Relaxed crystal structures

CuAu3 (I-43m), relaxed in r2SCAN:
{"group": "I-43m", "cell": {"a": 8.039}, "sites": [["Cu", "8c", 0.1171, 0.1171, 0.1171], ["Au", "24g", 0.3772, 0.3772, 0.1332]]}

CuAu (I41/amd), relaxed in r2SCAN:
{"group": "I4_1/amd", "origin": 1, "cell": {"a": 3.804, "c": 8.095}, "sites": [["Cu", "4a", 0, 0, 0], ["Au", "4b", 0, 0, 0.5]]}

Cu4AgAu3 (I4/mmm), relaxed in r2SCAN:
{"group": "I4/mmm", "cell": {"a": 5.686, "c": 7.168}, "sites": [["Ag", "2a", 0, 0, 0], ["Au", "2b", 0, 0, 0.5], ["Au", "4c", 0, 0.5, 0], ["Cu", "8f", 0.25, 0.25, 0.25]]}

NaAu2 (Fd-3m), relaxed in r2SCAN-L:
{"group": "Fd-3m", "origin": 2, "cell": {"a": 7.918}, "sites": [["Na", "8a", 0.125, 0.125, 0.125], ["Au", "16d", 0.5, 0.5, 0.5]]}

CuAu (Pmma), relaxed in r2SCAN:
{"group": "Pmma", "cell": {"a": 4.508, "b": 2.814, "c": 4.583}, "sites": [["Cu", "2e", 0.25, 0, 0.3003], ["Au", "2f", 0.25, 0.5, 0.7924]]}

CuAu (Cmmm), relaxed in r2SCAN:
{"group": "Cmmm", "cell": {"a": 6.005, "b": 6.84, "c": 2.823}, "sites": [["Cu", "4g", 0.2189, 0, 0], ["Au", "4j", 0, 0.2744, 0.5]]}

Cu7Au5 (C2/m), relaxed in r2SCAN-L:
{"group": "C2/m", "cell": {"a": 9.214, "b": 5.631, "c": 6.702, "beta": 95.07}, "sites": [["Cu", "2a", 0, 0, 0], ["Au", "2b", 0, 0.5, 0], ["Cu", "4e", 0.25, 0.25, 0], ["Au", "4i", 0.8425, 0, 0.3259], ["Au", "4i", 0.3482, 0, 0.3479], ["Cu", "8j", 0.0939, 0.2359, 0.3172]]}

Cu6AgAu5 (C2/m), relaxed in r2SCAN:
{"group": "C2/m", "cell": {"a": 9.161, "b": 5.68, "c": 6.733, "beta": 96.06}, "sites": [["Ag", "2a", 0, 0, 0], ["Au", "2b", 0, 0.5, 0], ["Cu", "4e", 0.25, 0.25, 0], ["Au", "4i", 0.8344, 0, 0.3322], ["Au", "4i", 0.3273, 0, 0.3273], ["Cu", "8j", 0.0814, 0.256, 0.3369]]}
